Relaxed structures: Fm-3m MgO(100) on P-3m1 CaCd2Sb2(10-11)

9 cells of MgO(100) on 2 of CaCd2Sb2(10-11), with [011] along [2-1-1-3]; the film is strained by +3.9% and −2.1% in the plane and −0.2% along its normal. The learned potential PET-MAD placed the film on the substrate, for up to three pairs of terminations. DFT then relaxed up to 6 Å on each side of the interface, with the rest of the substrate held and the rest of the film rigid, and the same atoms of each slab alone.

The interface (14 Ca, 28 Cd, 81 Mg, 81 O and 28 Sb atoms), relaxed in r2SCAN+rVV10:
232
Lattice="2.3329 8.5888 0 -9.3315 0 0 0 0 56" pbc="T T F"
Cd -4.668 2.027 6.99
Cd -0.002 2.027 6.99
Sb -7.002 3.577 7.103
Sb -2.336 3.577 7.103
Ca -4.671 5.715 7.677
Ca -0.005 5.715 7.677
Sb -7.005 7.912 7.716
Sb -2.339 7.912 7.716
Cd -7.004 0.673 8.717
Cd -2.338 0.673 8.717
Cd -6.996 3.91 9.955
Cd -2.33 3.91 9.955
Sb -4.666 5.421 10.799
Sb 0 5.421 10.799
Ca -6.999 7.671 11.07
Ca -2.333 7.671 11.07
Sb -6.999 1.3 11.461
Sb -2.333 1.3 11.461
Cd -4.666 2.829 12.173
Cd 0 2.829 12.173
Cd -4.666 5.829 13.626
Cd 0 5.829 13.626
Sb -6.999 7.358 14.337
Sb -2.333 7.358 14.337
Ca -6.999 0.985 14.682
Ca -2.333 0.985 14.682
Sb -4.666 3.201 15.027
Sb 0 3.201 15.027
Cd -6.999 4.73 15.738
Cd -2.333 4.73 15.738
Cd -6.999 7.73 17.191
Cd -2.333 7.73 17.191
Sb -6.999 0.67 17.903
Sb -2.333 0.67 17.903
Ca -4.666 2.886 18.248
Ca 0 2.886 18.248
Sb -6.999 5.102 18.592
Sb -2.333 5.102 18.592
Cd -4.666 6.631 19.304
Cd 0 6.631 19.304
Cd -6.999 1.042 20.757
Cd -2.333 1.042 20.757
Sb -4.666 2.571 21.468
Sb 0 2.571 21.468
Ca -6.999 4.787 21.813
Ca -2.333 4.787 21.813
Sb -4.666 7.003 22.158
Sb 0 7.003 22.158
Cd -6.999 8.532 22.869
Cd -2.333 8.532 22.869
Cd -4.666 2.943 24.323
Cd 0 2.943 24.323
Sb -7.002 4.465 25.013
Sb -2.334 4.473 25.035
Ca -4.656 6.707 25.372
Ca -0.008 6.717 25.39
Sb -4.668 0.328 25.642
Sb 0.017 0.307 25.752
Cd -2.311 1.815 26.423
Cd -7.005 1.875 26.435
Cd -6.997 5.428 27.655
Cd -2.371 5.001 27.831
Ca -4.644 0.064 28.659
Sb -4.648 6.505 28.777
Sb -0.026 6.412 28.881
Cd 0.073 3.618 29.192
Sb -6.921 2.165 29.256
Sb -2.383 2.224 29.256
Ca -6.978 8.557 29.528
Cd -4.73 3.876 29.698
O -6.895 8.343 31.88
O -4.8 4.46 32.21
Mg -5.819 6.379 32.227
Mg -7.361 0.697 32.267
Mg -0.969 1.709 32.311
Mg -3.743 2.538 32.347
O -8.474 2.61 32.346
Mg -6.66 3.531 32.303
O -7.648 5.461 32.321
Mg -2.977 5.455 32.325
Mg 0.597 7.345 32.269
O -4.027 7.362 32.337
O -2.735 0.658 32.367
O -5.553 1.609 32.369
O -1.962 3.572 32.379
Mg -0.152 4.535 32.359
O -1.201 6.416 32.369
Mg -2.215 8.301 32.421
O -7.431 0.671 34.389
Mg -2.726 0.672 34.427
Mg -5.592 1.635 34.418
O -0.908 1.608 34.415
Mg -8.444 2.593 34.405
O -3.772 2.595 34.437
O -6.617 3.547 34.411
Mg -1.964 3.559 34.428
Mg -4.811 4.487 34.403
O -0.142 4.511 34.444
Mg -7.653 5.461 34.393
O -3.017 5.452 34.428
O -5.856 6.425 34.379
Mg -1.179 6.407 34.428
Mg -4.043 7.357 34.407
O 0.664 7.37 34.398
Mg -6.883 8.318 34.45
O -2.219 8.309 34.463
Mg -7.403 0.682 36.509
O -2.731 0.679 36.517
O -5.595 1.637 36.512
Mg -0.922 1.639 36.511
O -8.437 2.588 36.509
Mg -3.775 2.59 36.509
Mg -6.627 3.548 36.505
O -1.957 3.543 36.516
O -4.816 4.504 36.51
Mg -0.14 4.501 36.51
O -7.657 5.458 36.509
Mg -3.001 5.456 36.508
Mg -5.846 6.403 36.507
O -1.179 6.408 36.515
O -4.042 7.364 36.513
Mg 0.636 7.358 36.511
O -6.881 8.313 36.517
Mg -2.221 8.316 36.515
O -7.403 0.682 38.603
Mg -2.737 0.682 38.603
Mg -5.588 1.636 38.603
O -0.922 1.636 38.603
Mg -8.44 2.591 38.603
O -3.774 2.591 38.603
O -6.625 3.545 38.603
Mg -1.959 3.545 38.603
Mg -4.811 4.499 38.603
O -0.145 4.499 38.603
Mg -7.662 5.454 38.603
O -2.996 5.454 38.603
O -5.848 6.408 38.603
Mg -1.182 6.408 38.603
Mg -4.033 7.362 38.603
O 0.633 7.362 38.603
Mg -6.884 8.317 38.603
O -2.219 8.317 38.603
Mg -7.403 0.682 40.692
O -2.737 0.682 40.692
O -5.588 1.636 40.692
Mg -0.922 1.636 40.692
O -8.44 2.591 40.692
Mg -3.774 2.591 40.692
Mg -6.625 3.545 40.692
O -1.959 3.545 40.692
O -4.811 4.499 40.692
Mg -0.145 4.499 40.692
O -7.662 5.454 40.692
Mg -2.996 5.454 40.692
Mg -5.848 6.408 40.692
O -1.182 6.408 40.692
O -4.033 7.362 40.692
Mg 0.633 7.362 40.692
O -6.884 8.317 40.692
Mg -2.219 8.317 40.692
O -7.403 0.682 42.781
Mg -2.737 0.682 42.781
Mg -5.588 1.636 42.781
O -0.922 1.636 42.781
Mg -8.44 2.591 42.781
O -3.774 2.591 42.781
O -6.625 3.545 42.781
Mg -1.959 3.545 42.781
Mg -4.811 4.499 42.781
O -0.145 4.499 42.781
Mg -7.662 5.454 42.781
O -2.996 5.454 42.781
O -5.848 6.408 42.781
Mg -1.182 6.408 42.781
Mg -4.033 7.362 42.781
O 0.633 7.362 42.781
Mg -6.884 8.317 42.781
O -2.219 8.317 42.781
Mg -7.405 0.684 44.873
O -2.738 0.682 44.856
O -5.589 1.636 44.856
Mg -0.925 1.639 44.873
O -8.441 2.59 44.856
Mg -3.776 2.593 44.873
Mg -6.627 3.547 44.873
O -1.961 3.545 44.856
O -4.812 4.499 44.856
Mg -0.147 4.502 44.873
O -7.663 5.453 44.856
Mg -2.998 5.456 44.873
Mg -5.85 6.41 44.873
O -1.183 6.407 44.856
O -4.034 7.362 44.856
Mg 0.63 7.364 44.873
O -6.886 8.316 44.856
Mg -2.221 8.319 44.873
O -7.405 0.682 46.942
O -0.925 1.637 46.942
O -3.776 2.591 46.942
O -6.628 3.545 46.942
O -0.147 4.499 46.942
O -2.999 5.454 46.942
O -5.85 6.408 46.942
O 0.63 7.362 46.942
O -2.221 8.317 46.942
Mg -2.74 0.683 46.961
Mg -5.591 1.638 46.961
Mg -8.442 2.592 46.961
Mg -1.962 3.546 46.961
Mg -4.813 4.501 46.961
Mg -7.665 5.455 46.961
Mg -1.184 6.409 46.961
Mg -4.036 7.364 46.961
Mg -6.887 8.318 46.961
Mg -7.405 0.684 49.04
Mg -0.925 1.638 49.04
Mg -3.776 2.593 49.04
Mg -6.628 3.547 49.04
Mg -0.147 4.501 49.04
Mg -2.998 5.456 49.04
Mg -5.85 6.41 49.04
Mg 0.63 7.364 49.04
Mg -2.221 8.319 49.04
O -2.739 0.683 49.058
O -5.59 1.637 49.058
O -8.441 2.592 49.058
O -1.961 3.546 49.058
O -4.812 4.5 49.058
O -7.664 5.455 49.058
O -1.183 6.409 49.058
O -4.035 7.363 49.058
O -6.886 8.318 49.058

The strained slab of Fm-3m MgO(100) alone (81 Mg and 81 O atoms), relaxed in r2SCAN+rVV10:
162
Lattice="2.3329 8.5888 0 -9.3315 0 0 0 0 30.24" pbc="T T F"
O -2.736 0.691 6.731
O -5.587 1.646 6.731
O -8.439 2.6 6.731
O -1.959 3.554 6.731
O -4.81 4.509 6.731
O -7.661 5.463 6.731
O -1.181 6.417 6.731
O -4.032 7.371 6.731
O -6.883 8.326 6.731
Mg -7.402 0.691 6.773
Mg -0.922 1.646 6.773
Mg -3.773 2.6 6.773
Mg -6.624 3.554 6.773
Mg -0.144 4.509 6.773
Mg -2.995 5.463 6.773
Mg -5.847 6.417 6.773
Mg 0.633 7.372 6.773
Mg -2.218 8.326 6.773
O -7.402 0.691 8.85
Mg -2.736 0.691 8.842
Mg -5.587 1.646 8.842
O -0.922 1.645 8.85
Mg -8.439 2.6 8.842
O -3.773 2.6 8.85
O -6.624 3.554 8.85
Mg -1.959 3.554 8.842
Mg -4.81 4.509 8.843
O -0.144 4.508 8.85
Mg -7.661 5.463 8.843
O -2.995 5.463 8.85
O -5.847 6.417 8.85
Mg -1.181 6.417 8.843
Mg -4.032 7.372 8.842
O 0.634 7.371 8.85
Mg -6.883 8.326 8.842
O -2.218 8.326 8.85
Mg -7.402 0.691 10.939
O -2.736 0.691 10.939
O -5.587 1.645 10.939
Mg -0.921 1.645 10.939
O -8.439 2.6 10.939
Mg -3.773 2.6 10.939
Mg -6.624 3.554 10.939
O -1.958 3.554 10.939
O -4.81 4.508 10.939
Mg -0.144 4.508 10.939
O -7.661 5.463 10.939
Mg -2.995 5.463 10.939
Mg -5.847 6.417 10.939
O -1.181 6.417 10.939
O -4.032 7.371 10.939
Mg 0.634 7.371 10.939
O -6.883 8.326 10.939
Mg -2.218 8.326 10.939
O -7.402 0.691 13.031
Mg -2.736 0.691 13.031
Mg -5.587 1.645 13.031
O -0.921 1.645 13.031
Mg -8.438 2.6 13.031
O -3.773 2.6 13.031
O -6.624 3.554 13.031
Mg -1.958 3.554 13.031
Mg -4.809 4.508 13.031
O -0.144 4.508 13.031
Mg -7.661 5.463 13.031
O -2.995 5.463 13.031
O -5.846 6.417 13.031
Mg -1.181 6.417 13.031
Mg -4.032 7.371 13.031
O 0.634 7.371 13.031
Mg -6.883 8.325 13.031
O -2.217 8.325 13.031
Mg -7.402 0.691 15.12
O -2.736 0.691 15.12
O -5.587 1.645 15.12
Mg -0.921 1.645 15.12
O -8.438 2.6 15.12
Mg -3.773 2.6 15.12
Mg -6.624 3.554 15.12
O -1.958 3.554 15.12
O -4.809 4.508 15.12
Mg -0.144 4.508 15.12
O -7.661 5.463 15.12
Mg -2.995 5.463 15.12
Mg -5.846 6.417 15.12
O -1.181 6.417 15.12
O -4.032 7.371 15.12
Mg 0.634 7.371 15.12
O -6.883 8.325 15.12
Mg -2.217 8.325 15.12
O -7.402 0.691 17.209
Mg -2.736 0.691 17.209
Mg -5.587 1.645 17.209
O -0.921 1.645 17.209
Mg -8.438 2.6 17.209
O -3.773 2.6 17.209
O -6.624 3.554 17.209
Mg -1.958 3.554 17.209
Mg -4.809 4.508 17.209
O -0.144 4.508 17.209
Mg -7.661 5.463 17.209
O -2.995 5.463 17.209
O -5.846 6.417 17.209
Mg -1.181 6.417 17.209
Mg -4.032 7.371 17.209
O 0.634 7.371 17.209
Mg -6.883 8.325 17.209
O -2.217 8.325 17.209
Mg -7.404 0.693 19.301
O -2.737 0.69 19.284
O -5.588 1.645 19.284
Mg -0.924 1.647 19.301
O -8.44 2.599 19.284
Mg -3.775 2.602 19.301
Mg -6.626 3.556 19.301
O -1.959 3.553 19.284
O -4.811 4.508 19.284
Mg -0.146 4.51 19.301
O -7.662 5.462 19.284
Mg -2.997 5.465 19.301
Mg -5.849 6.419 19.301
O -1.182 6.416 19.284
O -4.033 7.371 19.284
Mg 0.632 7.373 19.301
O -6.884 8.325 19.284
Mg -2.22 8.328 19.301
O -7.404 0.691 21.369
Mg -2.738 0.692 21.389
Mg -5.59 1.647 21.389
O -0.924 1.645 21.369
Mg -8.441 2.601 21.389
O -3.775 2.6 21.369
O -6.627 3.554 21.369
Mg -1.961 3.555 21.389
Mg -4.812 4.51 21.389
O -0.146 4.508 21.369
Mg -7.663 5.464 21.389
O -2.998 5.463 21.369
O -5.849 6.417 21.369
Mg -1.183 6.418 21.389
Mg -4.035 7.372 21.389
O 0.631 7.371 21.369
Mg -6.886 8.327 21.389
O -2.22 8.326 21.369
Mg -7.404 0.693 23.468
O -2.737 0.692 23.486
O -5.589 1.646 23.486
Mg -0.924 1.647 23.468
O -8.44 2.601 23.486
Mg -3.775 2.601 23.468
Mg -6.626 3.556 23.468
O -1.96 3.555 23.486
O -4.811 4.509 23.486
Mg -0.146 4.51 23.468
O -7.662 5.464 23.486
Mg -2.997 5.464 23.468
Mg -5.849 6.419 23.468
O -1.182 6.418 23.486
O -4.034 7.372 23.486
Mg 0.631 7.373 23.468
O -6.885 8.326 23.486
Mg -2.22 8.327 23.468
